Relaxed crystal structures

KNa2PS4 (I-42m), relaxed in r2SCAN+rVV10:
{"group": "I-42m", "cell": {"a": 6.996, "c": 7.968}, "sites": [["K", "2a", 0, 0, 0], ["Na", "4d", 0, 0.5, 0.25], ["P", "2b", 0, 0, 0.5], ["S", "8i", 0.1723, 0.1723, 0.3566]]}

InPS4 (I-4), relaxed in r2SCAN+rVV10:
{"group": "I-4", "cell": {"a": 5.654, "c": 9.022}, "sites": [["In", "2a", 0, 0, 0], ["P", "2d", 0, 0.5, 0.75], ["S", "8g", 0.3062, 0.2393, 0.1304]]}

AgInS2 (I-42d), relaxed in r2SCAN+rVV10:
{"group": "I-42d", "cell": {"a": 5.868, "c": 11.263}, "sites": [["Ag", "4a", 0, 0, 0], ["In", "4b", 0, 0, 0.5], ["S", "8d", 0.2604, 0.25, 0.125]]}

AgCuS (Cmcm), relaxed in r2SCAN+rVV10:
{"group": "Cmcm", "cell": {"a": 3.93, "b": 6.714, "c": 8.072}, "sites": [["Ag", "4a", 0, 0, 0], ["Cu", "4c", 0, 0.4549, 0.25], ["S", "4c", 0, 0.793, 0.25]]}

Ag2S (Cmcm), relaxed in r2SCAN+rVV10:
{"group": "Cmcm", "cell": {"a": 4.79, "b": 6.894, "c": 7.034}, "sites": [["Ag", "4a", 0, 0, 0], ["Ag", "4c", 0, 0.3687, 0.25], ["S", "4c", 0, 0.7569, 0.25]]}

Cu2S (Cmcm), relaxed in r2SCAN+rVV10:
{"group": "Cmcm", "cell": {"a": 3.907, "b": 6.915, "c": 7.014}, "sites": [["Cu", "4a", 0, 0, 0], ["Cu", "4c", 0, 0.4892, 0.25], ["S", "4c", 0, 0.8163, 0.25]]}

Cu3AsS4 (I-42m), relaxed in r2SCAN+rVV10:
{"group": "I-42m", "cell": {"a": 5.236, "c": 10.435}, "sites": [["As", "2a", 0, 0, 0], ["Cu", "2b", 0, 0, 0.5], ["Cu", "4d", 0, 0.5, 0.25], ["S", "8i", 0.2473, 0.2473, 0.1259]]}

Cu3PS4 (I-42m), relaxed in r2SCAN+rVV10:
{"group": "I-42m", "cell": {"a": 5.168, "c": 10.157}, "sites": [["P", "2a", 0, 0, 0], ["Cu", "2b", 0, 0, 0.5], ["Cu", "4d", 0, 0.5, 0.25], ["S", "8i", 0.2326, 0.2326, 0.1198]]}

Cu2TeS3 (Cm), relaxed in r2SCAN+rVV10:
{"group": "Cm", "cell": {"a": 6.314, "b": 10.501, "c": 3.819, "beta": 113.37}, "sites": [["Te", "2a", 0.91, 0, 0.676], ["Cu", "4b", 0.9629, 0.3309, 0.1407], ["S", "2a", 0.2638, 0, 0.2245], ["S", "4b", 0.702, 0.1803, 0.8164]]}

Cu2TeS3 (P31m), relaxed in r2SCAN+rVV10:
{"group": "P31m", "cell": {"a": 6.434, "c": 3.942}, "sites": [["Te", "1a", 0, 0, 0.285], ["Cu", "2b", "1/3", "2/3", 0.0611], ["S", "3c", 0.3267, 0, -0.022]]}

AgCuS (Cmcm), relaxed in r2SCAN+rVV10:
{"group": "Cmcm", "cell": {"a": 4.547, "b": 7.641, "c": 6.386}, "sites": [["Cu", "4a", 0, 0, 0], ["Ag", "4c", 0, 0.4714, 0.25], ["S", "4c", 0, 0.813, 0.25]]}

Ag3AsS4 (I-42m), relaxed in r2SCAN+rVV10:
{"group": "I-42m", "cell": {"a": 5.692, "c": 11.034}, "sites": [["As", "2a", 0, 0, 0], ["Ag", "2b", 0, 0, 0.5], ["Ag", "4d", 0, 0.5, 0.25], ["S", "8i", 0.223, 0.223, 0.1152]]}

Ag3SbS4 (I-42m), relaxed in r2SCAN+rVV10:
{"group": "I-42m", "cell": {"a": 5.776, "c": 11.421}, "sites": [["Sb", "2a", 0, 0, 0], ["Ag", "2b", 0, 0, 0.5], ["Ag", "4d", 0, 0.5, 0.25], ["S", "8i", 0.2367, 0.2367, 0.1208]]}

Tl3SbS3 (R3m), relaxed in r2SCAN+rVV10:
{"group": "R3m", "cell": {"a": 10.166, "c": 6.585}, "sites": [["Sb", "3a", 0, 0, 0], ["Tl", "9b", 0.2021, 0.7979, 0.0826], ["S", "9b", 0.8716, 0.1284, 0.8748]]}
